Orthorhombic Sc2GaP from first principles

Sc2GaP was built from Zr2GaP (Cmcm; itself a constructed crystal) by replacing Zr by Sc.

The geometry is from r2SCAN (our DFT code, 500 eV cutoff) under symmetry constraints. Values from PBEsol (our DFT code), the machine-learned potential PET-OMat-S and BEEF-vdW (VASP) follow a separate relaxation.

Computing times, on virtual CPUs of a shared AMD EPYC server
Method | k-points | One run
r2SCAN (our DFT code) | 10×11×10 | 3 min on 1 CPU
PBEsol (our DFT code) | 10×11×10 | 94 s on 1 CPU
BEEF-vdW (VASP) | 10×11×10 | not given
r2SCAN+SOC (our DFT code) | 10×11×10 | 5.7 min on 4 CPUs
PET-OMat-S | n/a | under 1 s on 1 CPU
One run is the wall time to compute the 8-atom cell from scratch, at fixed geometry with those k-points, plus any analysis of its bands, orbitals and charges, which differs between methods.

The formation energy's elemental references include orthorhombic P. BEEF-vdW is a GGA with nonlocal correlation for dispersion forces, fitted with surface chemistry in mind. The density of states is a broadened average over interpolated bands, and can be 20% or more from the value at the Fermi level itself.

The crystal is orthorhombic (Cmcm). Its primitive cell in POSCAR format:
Sc2GaP
1.0
3.8543 0 0
0 0 3.84
1.9271 -10.5209 0
P Ga Sc
2 2 4
Direct
0.1885 0.75 0.623
0.8115 0.25 0.377
0.4612 0.75 0.0775
0.5388 0.25 0.9225
0.0678 0.75 0.8645
0.9322 0.25 0.1355
0.3124 0.75 0.3751
0.6876 0.25 0.6249

At 0 K, r2SCAN finds no imaginary vibration at the zone centre.

Formation energy (eV/atom): r2SCAN gives −1.199, PBEsol gives −1.098, PET-OMat-S gives −1.044, BEEF-vdW gives −1.028
Volume per atom (Å³): r2SCAN gives 19.46, PBEsol gives 18.77, PET-OMat-S gives 19.56, BEEF-vdW gives 19.57
Bulk modulus (GPa): PBEsol gives 90, PET-OMat-S gives 83
Density of states at E_F (states/eV per atom): r2SCAN gives 0.49, PBEsol gives 0.46, BEEF-vdW gives 0.53
Shear modulus (GPa): PBEsol gives 51, PET-OMat-S gives 42
Debye temperature from elasticity (K): PBEsol gives 434, PET-OMat-S gives 397

It has no band gap in r2SCAN, and the states at the Fermi level are mainly Sc d.